Relaxed crystal structures

RbCaF3 (Pm-3m), relaxed in r2SCAN:
{"group": "Pm-3m", "cell": {"a": 4.449}, "sites": [["Rb", "1a", 0, 0, 0], ["Ca", "1b", 0.5, 0.5, 0.5], ["F", "3c", 0, 0.5, 0.5]]}

Rb2KYF6 (P21/c), relaxed in r2SCAN:
{"group": "P2_1/n", "cell": {"a": 6.475, "b": 6.644, "c": 9.183, "beta": 90.37}, "sites": [["Y", "2a", 0, 0, 0], ["K", "2d", 0, 0, 0.5], ["Rb", "4e", 0.5132, 0.9548, 0.2481], ["F", "4e", 0.0908, 0.0381, 0.2264], ["F", "4e", 0.1824, 0.2648, -0.0548], ["F", "4e", 0.269, -0.1865, -0.0416]]}

RbBeF3 (P212121), relaxed in r2SCAN:
{"group": "P2_12_12_1", "cell": {"a": 4.634, "b": 5.736, "c": 12.034}, "sites": [["Rb", "4a", 0.2709, 0.2244, 0.852], ["Be", "4a", 0.6664, 0.2644, 0.4277], ["F", "4a", 0.8286, 0.2404, 0.5436], ["F", "4a", 0.7329, 0.0551, 0.3558], ["F", "4a", 0.7346, 0.4978, 0.3757]]}

RbLi2AlF6 (Immm), relaxed in r2SCAN:
{"group": "Immm", "cell": {"a": 6.108, "b": 7.462, "c": 5.62}, "sites": [["Al", "2a", 0, 0, 0], ["Rb", "2d", 0.5, 0, 0.5], ["Li", "4h", 0, 0.3015, 0.5], ["F", "4e", 0.2974, 0, 0], ["F", "8l", 0, 0.1713, 0.2282]]}

RbLi2AlF6 (R-3c), relaxed in r2SCAN:
{"group": "R-3c", "cell": {"a": 4.995, "c": 38.386}, "sites": [["Rb", "6a", 0, 0, 0.25], ["Li", "12c", 0, 0, 0.1628], ["Al", "6b", 0, 0, 0], ["F", "36f", 0.0022, 0.3038, 0.474]]}

RbLi2ScF6 (R-3c), relaxed in r2SCAN:
{"group": "R-3c", "cell": {"a": 5.239, "c": 38.856}, "sites": [["Rb", "6a", 0, 0, 0.25], ["Li", "12c", 0, 0, 0.1622], ["Sc", "6b", 0, 0, 0], ["F", "36f", 0.001, 0.3295, 0.4731]]}

RbLi2AlF6 (R-3), relaxed in r2SCAN:
{"group": "R-3", "cell": {"a": 4.995, "c": 19.201}, "sites": [["Al", "3a", 0, 0, 0], ["Rb", "3b", 0, 0, 0.5], ["Li", "6c", 0, 0, 0.3256], ["F", "18f", 0.3016, -0.0023, 0.0519]]}

RbLiMg2F6 (P-31m), relaxed in r2SCAN:
{"group": "P-31m", "cell": {"a": 5.171, "c": 6.464}, "sites": [["Li", "1a", 0, 0, 0], ["Rb", "1b", 0, 0, 0.5], ["Mg", "2c", "1/3", "2/3", 0], ["F", "6k", 0.3401, 0, 0.1572]]}

Rb2NaYF6 (Fm-3m), relaxed in r2SCAN:
{"group": "Fm-3m", "cell": {"a": 8.831}, "sites": [["Y", "4a", 0, 0, 0], ["Na", "4b", 0.5, 0.5, 0.5], ["Rb", "8c", 0.25, 0.25, 0.25], ["F", "24e", 0.2446, 0, 0]]}

Rb2KScF6 (P21/c), relaxed in r2SCAN:
{"group": "P2_1/n", "cell": {"a": 6.346, "b": 6.386, "c": 8.993, "beta": 89.83}, "sites": [["Sc", "2a", 0, 0, 0], ["K", "2d", 0, 0, 0.5], ["Rb", "4e", 0.506, 0.9687, 0.2502], ["F", "4e", 0.064, 0.0186, 0.2194], ["F", "4e", 0.1819, 0.2551, -0.0365], ["F", "4e", 0.2539, -0.1857, -0.0313]]}
